Relaxed structures from a DFT study of interstitial H near the interface of amorphous Al2O3 on amorphous InGaZnO4

They can include metastable forms and reference structures, such as a clean host or a free molecule. Learned potentials proposed many of the starting structures, and made any amorphous part.

A periodic cell (Al52Ga20HIn20O158Zn20, charge +1), relaxed in r2SCAN:
271
Lattice="11 0 0 0 11 0 0 0 25.6374" pbc="T T T"
O 7.571 9.48 0.218
O 0.279 9.91 0.235
Ga 8.279 3.764 0.34
In 2.558 3.948 0.519
O 5.677 7.17 0.637
Zn 6.97 0.258 0.712
Zn 3.549 0.537 0.711
Ga 5.68 5.295 1.093
O 8.947 5.339 1.109
In 3.557 7.504 1.108
In 9.408 9.085 1.062
O 5.857 3.226 1.184
In 10.935 6.137 1.199
O 1.373 7.716 1.151
O 3.827 5.378 1.339
O 9.079 2.664 1.61
O 3.337 9.8 1.602
O 0.406 0.961 1.742
O 3.081 2.202 1.655
Zn 10.983 2.884 1.651
Zn 1.459 9.642 1.851
O 0.921 4.465 2.192
O 5.815 0.285 2.354
O 8.78 10.612 2.445
O 9.636 7.546 2.547
Ga 5.792 2.116 2.586
O 6.383 5.558 2.871
Zn 8.433 5.822 2.976
Ga 10.357 0.299 3.087
O 4.291 7.692 3.103
Ga 2.838 2.027 3.453
Zn 8.852 2.88 3.517
O 0.388 9.728 3.5
In 4.266 9.874 3.5
O 1.043 6.713 3.714
O 7.161 2.088 3.824
O 4.59 2.685 3.899
Zn 4.976 4.698 3.984
Ga 1.328 4.871 3.988
Ga 10.728 7.981 3.985
In 7.37 10.921 4.134
O 2.901 0.358 4.157
O 9.355 4.555 4.26
Zn 2.865 7.117 4.293
In 6.027 7.322 4.305
O 1.619 3.005 4.368
O 10.097 1.466 4.48
O 6.022 9.386 4.467
O 3.195 5.188 4.58
O 7.927 6.894 5.001
Zn 1.594 10.194 5.038
O 2.95 8.838 5.134
Ga 5.712 2.428 5.51
O 6.17 4.235 5.529
O 8.767 10.057 5.465
Zn 0.121 2.951 5.668
O 10.652 8.129 5.785
O 6.581 0.894 5.941
O 0.842 4.91 5.915
In 8.278 4.987 5.967
O 5.047 6.829 6.131
In 2.785 4.061 6.406
In 9.763 0.543 6.477
O 4.138 2.341 6.594
In 8.659 8.241 6.594
Zn 0.279 6.536 6.749
O 0.819 10.756 6.728
In 3.871 8.301 6.942
O 9.714 2.627 7.017
Zn 2.732 0.937 7.106
O 1.491 2.524 7.178
O 4.133 10.406 7.317
Zn 5.646 5.396 7.365
O 9.391 6.305 7.393
O 1.74 7.686 7.61
In 6.341 10.822 7.668
O 7.413 4.426 7.791
O 7.025 8.815 7.794
Ga 0.805 9.296 7.885
O 4.002 4.521 8.049
O 8.429 0.407 8.133
In 8.078 2.546 8.49
Ga 4.413 2.715 8.547
O 6.071 1.867 8.636
O 10.107 9.048 8.611
In 0.244 3.049 8.798
Zn 8.51 5.516 9.021
O 3.321 1.18 9.132
O 4.186 8.331 9.053
Ga 3.864 10.229 9.225
O 5.935 6.118 9.262
O 1.941 9.771 9.343
O 10.935 1.125 9.551
O 9.425 3.807 9.618
Zn 2.254 7.624 9.577
In 6.299 8.153 9.652
O 5.684 10.39 9.827
O 1.733 3.884 9.971
In 9.351 10.915 9.978
Zn 1.63 0.519 10.122
Ga 9.986 7.89 10.11
O 8.314 7.067 10.22
Ga 4.694 5.279 10.311
O 4.577 3.409 10.373
O 0.495 6.926 10.36
Zn 6.102 1.28 10.55
O 8.057 1.494 10.575
O 3.204 6.41 10.754
Ga 2.912 2.981 11.155
O 9.753 9.352 11.287
In 1.28 5.34 11.546
O 2.21 1.386 11.706
In 9.184 2.861 11.66
O 3.398 9.364 11.816
Zn 7.514 6.268 11.939
O 5.436 5.921 12.001
Ga 4.232 7.503 11.969
O 5.907 8.474 11.964
O 10.963 3.714 12.132
O 5.257 1.215 12.255
O 8.125 4.532 12.379
Zn 5.033 10.321 12.356
O 2.87 4.209 12.498
O 10.165 1.114 12.719
Ga 0.983 1.291 13.05
Ga 9.809 8.882 13.069
O 8.305 7.709 13.22
Ga 2.308 9.131 13.311
Zn 4.374 4.867 13.407
O 0.576 8.261 13.387
O 3.275 7.371 13.511
O 0.709 5.577 13.64
Ga 5.964 2.037 13.7
O 7.825 2.205 13.781
Ga 6.697 8.415 13.766
Al 0.041 3.998 13.873
O 1.519 10.755 13.915
O 5.895 3.84 14.023
Al 7.783 4.074 14.05
O 6.25 10.162 14.077
O 1.002 2.594 14.329
O 9.499 9.909 14.541
Al 0.702 6.969 14.618
In 9.348 1.034 14.692
O 9.514 3.951 14.79
O 7.461 5.57 15.056
O 3.113 9.237 15.123
O 4.132 5.688 15.328
Al 3.655 7.508 15.326
O 5.743 7.62 15.253
O 5.346 1.438 15.389
O 10.23 7.238 15.536
Al 1.923 10.427 15.649
Al 6.2 10.91 15.666
Al 5.819 5.666 15.829
O 1.991 6.769 15.764
O 3.076 3.38 15.864
Al 8.692 6.478 15.999
Al 9.837 8.961 16.006
Al 1.396 2.518 16.095
Al 2.492 5.045 16.11
O 7.862 0.281 16.171
O 2.212 0.98 16.322
O 10.478 1.873 16.374
Al 4.601 2.729 16.432
O 0.71 4.254 16.353
O 8.211 8.219 16.369
O 0.45 9.662 16.393
Al 9.875 3.633 16.615
O 5.731 4.078 16.796
Al 6.53 8.192 16.948
O 5.589 9.796 16.898
O 8.135 2.914 17.022
O 8.968 5.199 17.203
O 3.979 7.662 17.301
O 6.631 6.354 17.384
Al 8.141 1.284 17.557
Al 7.3 4.364 17.573
O 2.727 10.151 17.741
O 4.293 1.843 17.932
O 2.599 5.209 17.882
Al 4.191 9.299 17.861
O 1.527 2.53 18.108
Al 0.969 9.565 18.111
Al 2.604 1.013 18.163
Al 2.748 6.875 18.351
O 10.276 3.476 18.503
Al 1.139 4.314 18.514
O 6.717 0.989 18.641
O 1.373 7.928 18.571
O 10.187 9.076 18.61
O 6.754 8.444 18.739
O 9.346 0.822 18.753
Al 10.913 1.808 18.755
O 0.856 0.188 18.874
O 0.111 5.735 18.88
Al 9.463 5.019 19.221
Al 7.202 6.714 19.156
O 7.458 4.684 19.316
Al 10.683 7.414 19.291
H 7.254 0.905 19.444
O 8.929 6.8 19.382
Al 5.04 1.558 19.522
O 4.528 9.252 19.668
Al 9.469 10.291 19.665
O 3.305 0.873 19.935
O 3.435 6.719 19.982
Al 6.322 9.691 19.962
O 1.836 4.225 20.309
O 5.936 6.343 20.355
O 0.415 1.892 20.519
O 5.931 2.778 20.538
O 7.944 10.18 20.492
O 5.605 0.277 20.732
Al 0.95 0.173 20.758
Al 6.131 4.595 20.811
Al 4.794 7.654 20.817
O 2.023 9.717 20.849
Al 3.706 10.411 20.95
O 9.767 4.676 20.954
Al 2.903 5.428 21.047
O 0.088 7.456 21.019
O 10.391 10.387 21.123
Al 1.289 3.015 21.48
O 6.225 8.692 21.502
O 4.344 4.557 21.639
Al 0.043 5.764 21.823
Al 1.636 8.143 21.793
Al 6.58 1.645 21.884
O 3.6 8.267 22.039
O 1.818 6.263 22.164
Al 7.602 9.611 22.174
O 8.25 2.32 22.28
O 7.174 4.839 22.311
Al 8.863 4.201 22.407
O 2.676 2.457 22.51
O 1.017 0.417 22.562
O 0.444 3.988 22.656
O 3.889 10.948 22.73
Al 4.12 3.377 22.943
Al 10.605 10.233 22.91
O 6.911 0.076 22.974
O 9.053 9.076 23.021
O 9.761 5.931 23.092
O 5.582 2.392 23.158
Al 2.48 0.855 23.315
O 0.746 8.827 23.291
O 5.02 6.433 23.537
Al 6.57 5.755 23.716
Al 4.127 7.89 23.664
Al 9.27 7.449 23.785
Al 5.317 10.812 23.785
Al 8.743 1.763 23.911
O 10.004 0.538 24.202
O 9.316 3.552 24.219
O 7.564 7.165 24.198
O 5.341 9.108 24.267
Al 0.105 3.945 24.35
O 4.047 3.486 24.708
O 2.813 8.021 24.786
O 2.166 0.534 24.976
Al 5.703 2.641 25.042
Al 1.032 8.375 25.033
O 6.682 4.606 25.1
O 7.5 1.945 25.185
O 0.984 5.164 25.235
O 10.253 7.654 25.248
Al 6.553 8.22 25.219
O 5.189 0.807 25.252
O 0.591 2.579 25.351
Al 0.458 0.743 25.515

A periodic cell (Al52Ga20HIn20O158Zn20, charge +1), relaxed in r2SCAN:
271
Lattice="11 0 0 0 11 0 0 0 25.6374" pbc="T T T"
O 7.6 9.479 0.191
O 0.286 9.916 0.227
In 2.557 3.957 0.491
Ga 8.054 3.627 0.616
Zn 6.928 0.212 0.685
Zn 3.564 0.557 0.692
O 5.704 7.223 0.661
O 8.905 5.213 1.146
Ga 5.691 5.376 1.072
In 3.554 7.523 1.07
O 1.369 7.704 1.124
In 9.42 9.084 1.08
O 6.08 3.188 1.2
In 10.908 6.113 1.18
O 3.846 5.384 1.276
O 3.147 2.238 1.636
Zn 10.939 2.89 1.636
O 3.351 9.804 1.562
O 0.431 0.968 1.742
O 9.061 2.534 1.72
Zn 1.474 9.639 1.837
O 0.917 4.449 2.17
O 5.822 0.266 2.338
O 9.643 7.495 2.526
O 8.802 10.568 2.48
Ga 5.822 2.083 2.611
O 6.374 5.543 2.863
Zn 8.433 5.802 3.018
Ga 10.379 0.293 3.085
O 4.282 7.678 3.077
Ga 2.841 2.02 3.428
O 0.399 9.702 3.483
In 4.268 9.854 3.476
Zn 8.878 2.823 3.63
O 1.056 6.691 3.69
O 7.168 2.043 3.87
O 4.601 2.661 3.889
Zn 4.992 4.671 3.999
Ga 1.333 4.851 3.973
Ga 10.742 7.953 3.967
O 2.885 0.334 4.093
In 7.386 10.884 4.164
O 9.36 4.532 4.288
Zn 2.871 7.099 4.283
In 6.015 7.3 4.306
O 1.619 2.987 4.352
O 6.024 9.36 4.436
O 10.131 1.423 4.511
O 3.202 5.165 4.559
O 7.919 6.863 4.995
Zn 1.603 10.18 5.032
O 2.961 8.823 5.122
Ga 5.7 2.393 5.531
O 6.175 4.199 5.537
O 8.77 10.041 5.504
Zn 0.129 2.941 5.686
O 10.644 8.092 5.762
O 6.536 0.839 5.947
O 0.851 4.898 5.898
In 8.277 4.966 5.993
O 5.034 6.807 6.128
In 2.784 4.043 6.397
In 9.777 0.525 6.514
O 4.116 2.315 6.592
In 8.665 8.217 6.61
Zn 0.282 6.52 6.747
O 0.831 10.732 6.727
In 3.863 8.287 6.946
O 9.693 2.621 7.014
Zn 2.711 0.922 7.137
O 1.475 2.52 7.19
O 4.108 10.388 7.327
Zn 5.637 5.389 7.388
O 9.397 6.282 7.401
O 1.736 7.675 7.609
In 6.33 10.798 7.689
O 7.404 4.425 7.812
O 7.018 8.786 7.798
Ga 0.807 9.285 7.904
O 3.99 4.502 8.034
O 8.415 0.399 8.145
In 8.066 2.538 8.508
O 6.057 1.865 8.639
Ga 4.395 2.708 8.561
O 10.1 9.026 8.602
In 0.236 3.039 8.825
Zn 8.516 5.503 9.044
O 3.309 1.167 9.144
O 4.178 8.314 9.058
Ga 3.851 10.209 9.24
O 5.919 6.104 9.275
O 1.931 9.755 9.362
O 10.934 1.09 9.517
O 9.414 3.787 9.638
Zn 2.249 7.594 9.58
In 6.293 8.137 9.667
O 5.68 10.38 9.814
O 1.715 3.886 9.992
In 9.337 10.912 9.989
Zn 1.621 0.502 10.149
Ga 9.981 7.886 10.123
O 8.312 7.059 10.23
O 4.551 3.409 10.382
Ga 4.694 5.276 10.351
O 0.486 6.912 10.364
Zn 6.085 1.262 10.553
O 8.041 1.484 10.585
O 3.199 6.404 10.769
Ga 2.892 2.986 11.182
O 9.764 9.358 11.287
In 1.249 5.334 11.576
O 2.167 1.399 11.72
In 9.157 2.833 11.708
O 3.387 9.376 11.819
O 5.437 5.928 12.02
Zn 7.524 6.271 11.971
Ga 4.225 7.513 11.973
O 5.898 8.484 11.958
O 5.218 1.222 12.244
O 10.939 3.697 12.16
O 8.125 4.529 12.401
Zn 5.012 10.327 12.392
O 2.854 4.223 12.516
O 10.127 1.111 12.781
Ga 0.948 1.294 13.079
Ga 9.803 8.919 13.083
O 8.308 7.735 13.207
Ga 2.29 9.139 13.316
Zn 4.356 4.888 13.431
O 0.558 8.269 13.397
O 3.259 7.371 13.504
Ga 5.936 2.035 13.689
O 0.635 5.581 13.653
O 7.794 2.192 13.787
Ga 6.702 8.436 13.763
Al 10.998 3.99 13.907
O 1.513 10.764 13.924
O 5.874 3.838 14.018
Al 7.752 4.064 14.063
O 6.268 10.193 14.059
O 0.979 2.601 14.35
Al 0.674 6.977 14.63
O 9.483 9.928 14.564
In 9.312 1.057 14.792
O 9.473 3.864 14.838
O 7.466 5.581 15.039
O 3.113 9.252 15.102
O 5.751 7.616 15.219
O 4.14 5.708 15.331
Al 3.658 7.525 15.316
O 5.328 1.449 15.379
O 10.222 7.235 15.576
O 1.988 6.784 15.743
Al 1.94 10.449 15.663
Al 6.201 10.931 15.664
O 3.073 3.414 15.834
Al 5.833 5.694 15.833
Al 8.669 6.481 16.025
Al 9.832 8.971 16.022
Al 1.399 2.549 16.104
Al 2.494 5.072 16.099
O 7.845 0.292 16.23
O 2.229 1.018 16.308
Al 4.598 2.762 16.408
O 0.702 4.279 16.364
O 8.203 8.231 16.355
O 0.447 9.684 16.383
O 10.529 1.884 16.462
Al 9.838 3.592 16.672
O 5.744 4.102 16.782
O 5.545 9.759 16.792
Al 6.522 8.218 16.925
O 8.073 2.809 17.207
O 8.925 5.155 17.197
O 3.976 7.689 17.269
O 6.641 6.389 17.381
Al 7.287 4.32 17.62
O 2.713 10.182 17.692
Al 7.901 1.162 17.77
Al 4.184 9.335 17.82
O 4.282 1.929 17.92
O 2.609 5.243 17.866
Al 2.621 1.061 18.149
O 1.537 2.566 18.11
Al 0.97 9.601 18.096
Al 2.76 6.91 18.325
O 10.281 3.508 18.526
Al 1.138 4.35 18.473
O 1.387 7.965 18.55
O 6.484 0.541 18.641
O 10.188 9.104 18.598
Al 10.883 1.813 18.67
O 6.776 8.508 18.704
O 9.306 0.847 18.8
O 0.106 5.773 18.824
O 0.846 0.222 18.86
Al 7.214 6.796 19.143
Al 9.474 5.054 19.21
O 7.491 4.701 19.344
Al 10.704 7.446 19.259
Al 5.094 1.498 19.45
O 8.944 6.831 19.37
O 4.555 9.34 19.6
Al 9.467 10.31 19.668
Al 6.38 9.962 19.759
O 3.313 0.883 19.896
O 3.496 6.783 19.935
O 1.861 4.324 20.284
O 5.969 6.367 20.343
O 0.398 1.95 20.509
O 5.987 2.753 20.466
O 7.971 10.227 20.525
Al 0.967 0.229 20.736
Al 4.87 7.767 20.718
O 5.511 0.301 20.848
Al 6.179 4.593 20.764
O 2.038 9.774 20.841
O 9.849 4.746 20.954
Al 2.994 5.491 21.007
O 0.166 7.485 20.974
Al 3.743 10.437 20.952
O 10.414 10.427 21.11
H 8.946 1.808 21.395
Al 1.342 3.075 21.421
O 6.231 8.741 21.429
O 4.402 4.564 21.605
Al 6.473 1.528 21.807
Al 0.207 5.823 21.78
Al 1.687 8.211 21.757
O 3.657 8.354 21.984
O 8.288 1.974 22.091
O 1.94 6.362 22.142
Al 7.56 9.623 22.134
O 7.219 4.864 22.31
Al 8.968 4.622 22.447
O 2.713 2.466 22.456
O 1.008 0.462 22.557
O 0.634 4.123 22.632
O 3.859 10.963 22.779
Al 4.154 3.382 22.903
Al 10.61 10.255 22.886
O 6.859 0.045 23.004
O 9.861 6.081 23.044
O 9.037 9.129 23.003
O 5.667 2.454 23.11
Al 2.469 0.895 23.309
O 0.737 8.844 23.275
O 4.989 6.435 23.562
Al 4.115 7.906 23.613
Al 6.535 5.762 23.71
Al 9.272 7.544 23.779
Al 5.293 10.786 23.796
Al 8.828 1.82 23.866
O 9.383 3.561 23.884
O 10.016 0.548 24.19
O 7.573 7.157 24.174
Al 0.126 3.942 24.278
O 5.32 9.096 24.288
O 4.059 3.442 24.683
O 2.805 8.036 24.75
O 2.164 0.602 24.981
Al 5.743 2.672 24.984
Al 1.03 8.382 25.015
O 7.574 2.033 25.109
O 6.608 4.624 25.094
O 5.24 0.837 25.244
O 0.964 5.155 25.221
Al 6.564 8.228 25.196
O 0.5 2.583 25.33
O 10.235 7.662 25.259
Al 0.451 0.748 25.512

A periodic cell (Al52Ga20HIn20O158Zn20, charge -1), relaxed in r2SCAN:
271
Lattice="11 0 0 0 11 0 0 0 25.6374" pbc="T T T"
O 7.623 9.476 0.233
Ga 8.342 3.721 0.304
O 0.315 9.911 0.257
In 2.616 3.936 0.494
Zn 6.937 0.225 0.672
Zn 3.598 0.523 0.665
O 5.758 7.19 0.66
Ga 5.738 5.297 1.078
O 9.021 5.302 1.075
In 3.628 7.516 1.075
O 1.437 7.71 1.122
In 9.452 9.085 1.079
O 5.891 3.209 1.185
In 10.993 6.136 1.155
O 3.882 5.385 1.304
O 3.114 2.187 1.632
O 9.104 2.646 1.627
Zn 0.01 2.873 1.643
O 3.386 9.793 1.586
O 0.427 0.954 1.756
Zn 1.51 9.634 1.849
O 0.957 4.453 2.176
O 5.824 0.271 2.322
O 9.683 7.51 2.538
Ga 5.849 2.09 2.582
O 8.852 10.548 2.55
O 6.439 5.546 2.869
Zn 8.486 5.771 2.929
Ga 10.424 0.291 3.14
O 4.36 7.695 3.092
Ga 2.883 2.005 3.43
Zn 8.892 2.835 3.538
O 0.45 9.7 3.505
In 4.338 9.877 3.475
O 1.111 6.705 3.689
O 7.2 2.034 3.84
O 4.636 2.659 3.89
Zn 5.035 4.677 3.983
Ga 1.369 4.857 3.96
Ga 10.778 7.948 3.974
O 2.938 0.333 4.135
In 7.475 10.911 4.234
O 9.351 4.535 4.256
Zn 2.933 7.105 4.274
In 6.091 7.326 4.313
O 1.67 2.983 4.362
O 10.127 1.439 4.546
O 3.239 5.168 4.542
O 6.092 9.396 4.457
Zn 1.648 10.156 5.041
O 7.965 6.912 5.06
O 3.014 8.816 5.135
Ga 5.724 2.395 5.53
O 6.198 4.199 5.538
O 8.814 10.091 5.65
Zn 0.125 2.908 5.655
O 10.699 8.097 5.768
O 0.852 4.885 5.864
O 6.638 0.902 6.01
In 8.296 4.99 5.974
O 5.074 6.801 6.116
In 2.792 4.02 6.345
O 4.123 2.304 6.566
In 9.824 0.524 6.721
Zn 0.325 6.509 6.738
In 8.737 8.231 6.693
O 0.893 10.724 6.743
In 3.92 8.278 6.952
Zn 2.73 0.906 7.085
O 9.712 2.635 7.064
O 1.482 2.529 7.182
O 4.178 10.385 7.311
Zn 5.648 5.379 7.383
O 9.45 6.253 7.391
O 1.787 7.638 7.617
In 6.405 10.824 7.742
O 7.431 4.459 7.811
O 7.018 8.793 7.814
Ga 0.836 9.244 7.89
O 3.973 4.502 7.999
O 8.443 0.414 8.358
In 8.058 2.579 8.533
Ga 4.355 2.719 8.548
O 10.139 8.924 8.534
O 6.031 1.918 8.631
In 0.238 3.087 8.8
Zn 8.539 5.563 9.036
O 3.294 1.169 9.084
O 4.191 8.318 9.064
Ga 3.859 10.213 9.199
O 5.909 6.101 9.272
O 1.948 9.757 9.345
O 10.93 1.093 9.404
Zn 2.228 7.577 9.599
O 9.443 3.869 9.655
In 6.295 8.145 9.673
O 5.646 10.426 9.855
Zn 1.626 0.541 10.057
O 1.606 3.973 10.064
O 8.31 7.118 10.222
Ga 9.975 7.984 10.162
Ga 4.673 5.295 10.346
In 9.372 0.194 10.407
O 4.451 3.438 10.384
Zn 6.019 1.35 10.537
O 0.463 6.976 10.459
O 7.944 1.727 10.613
O 3.176 6.395 10.774
Ga 2.797 3.075 11.224
O 9.758 9.404 11.373
O 2.103 1.44 11.657
In 9.117 3.063 11.705
In 1.11 5.385 11.718
O 3.326 9.317 11.826
O 5.886 8.44 11.898
O 5.403 5.91 12.022
Zn 7.487 6.424 11.982
Ga 4.201 7.507 11.961
O 5.101 1.27 12.181
O 10.935 3.671 12.349
Zn 4.921 10.348 12.28
O 10.044 1.037 12.479
O 8.156 4.733 12.452
O 2.745 4.257 12.615
Ga 0.851 1.244 12.971
O 8.267 7.862 13.236
Ga 9.776 9.009 13.239
Ga 2.232 9.065 13.329
O 7.705 2.286 13.504
Zn 4.281 4.979 13.456
O 3.257 7.309 13.507
O 0.486 8.268 13.511
Ga 5.84 2.122 13.596
O 0.392 5.652 13.751
Ga 6.631 8.454 13.785
O 1.462 10.735 13.84
O 6.035 10.168 13.946
O 5.835 3.914 14.03
Al 7.701 4.127 14.042
Al 0.001 3.98 14.159
O 0.756 2.362 14.388
In 9.184 1.201 14.648
O 9.473 10.102 14.684
Al 0.502 7.021 14.813
O 9.34 3.595 14.894
O 7.489 5.62 15.04
O 3.036 9.224 15.101
O 5.037 1.484 15.174
O 5.66 7.606 15.186
Al 3.628 7.502 15.324
O 4.122 5.678 15.405
Al 5.905 10.973 15.498
Al 1.837 10.442 15.596
O 1.957 6.76 15.741
O 7.467 0.658 15.82
O 2.998 3.395 15.79
Al 5.851 5.649 15.831
O 10.135 7.328 15.834
O 0.617 4.233 16.04
Al 1.353 2.471 16.109
Al 2.416 5.044 16.08
Al 8.573 6.56 16.166
O 2.239 0.968 16.299
Al 4.542 2.768 16.346
O 8.043 8.324 16.267
Al 9.627 9.316 16.389
O 0.465 9.672 16.427
O 10.562 1.842 16.653
O 5.465 9.804 16.741
Al 9.795 3.496 16.754
O 5.803 4.03 16.754
Al 6.415 8.239 16.895
O 8.88 5.056 17.193
O 6.668 6.411 17.332
O 4.021 7.677 17.291
O 8.149 2.647 17.416
Al 7.839 0.9 17.522
O 8.96 10.555 17.635
Al 7.308 4.149 17.682
O 2.75 10.191 17.785
O 4.327 1.928 17.869
O 2.549 5.188 17.851
Al 4.196 9.329 17.877
Al 2.674 1.05 18.127
O 1.602 2.59 18.078
Al 1.047 9.532 18.117
Al 2.842 6.837 18.349
O 6.477 0.507 18.596
O 10.378 3.536 18.556
O 1.518 7.905 18.607
Al 10.948 1.818 18.666
Al 1.207 4.3 18.694
O 6.683 8.487 18.683
O 10.383 8.989 18.709
O 0.807 0.189 18.839
O 0.164 5.732 18.916
Al 7.224 6.789 19.107
Al 9.487 5.048 19.231
H 9.483 1.15 19.278
O 7.479 4.724 19.344
O 8.968 6.819 19.285
Al 10.79 7.4 19.32
Al 5.159 1.517 19.427
Al 9.519 10.376 19.423
O 4.575 9.358 19.654
Al 6.427 9.986 19.744
O 3.396 0.911 19.862
O 3.571 6.702 19.953
O 6.009 2.815 20.431
O 1.956 4.264 20.379
O 6.029 6.403 20.377
O 8.053 10.213 20.401
O 0.569 1.94 20.459
Al 0.948 0.195 20.717
Al 4.923 7.787 20.739
Al 6.203 4.634 20.793
O 5.622 0.372 20.864
O 2.088 9.777 20.86
Al 3.783 10.496 20.925
O 9.807 4.723 20.971
O 10.404 10.412 21.046
Al 3.029 5.491 21.1
O 0.163 7.436 21.053
O 6.279 8.81 21.442
Al 1.39 3.007 21.502
O 4.444 4.572 21.672
Al 6.64 1.671 21.776
Al 1.712 8.177 21.785
Al 0.123 5.762 21.858
O 3.67 8.244 22.001
Al 7.698 9.652 22.04
O 8.301 2.349 22.23
O 1.904 6.285 22.198
O 7.229 4.85 22.318
Al 8.904 4.178 22.399
O 1.021 0.46 22.539
O 2.755 2.434 22.525
O 0.512 3.98 22.654
O 3.915 10.925 22.746
Al 10.624 10.234 22.825
Al 4.203 3.35 22.927
O 7.084 0.117 22.984
O 9.102 9.059 22.964
O 5.666 2.377 23.122
O 9.852 5.92 23.138
Al 2.502 0.821 23.304
O 0.803 8.865 23.277
O 5.077 6.454 23.63
Al 4.194 7.923 23.633
Al 6.624 5.756 23.722
Al 5.423 10.834 23.698
Al 8.704 1.669 23.84
Al 9.326 7.459 23.763
O 10.02 0.509 24.184
O 9.348 3.514 24.197
O 7.635 7.151 24.208
O 5.418 9.135 24.241
Al 0.127 3.925 24.338
O 4.116 3.469 24.692
O 2.877 8.069 24.764
O 2.179 0.521 24.97
Al 5.761 2.635 25.027
Al 1.085 8.406 25.012
O 6.733 4.596 25.105
O 5.239 0.797 25.204
O 7.539 1.94 25.18
O 1.041 5.132 25.219
O 10.306 7.673 25.237
Al 6.609 8.221 25.191
O 0.608 2.563 25.352
Al 0.466 0.732 25.5
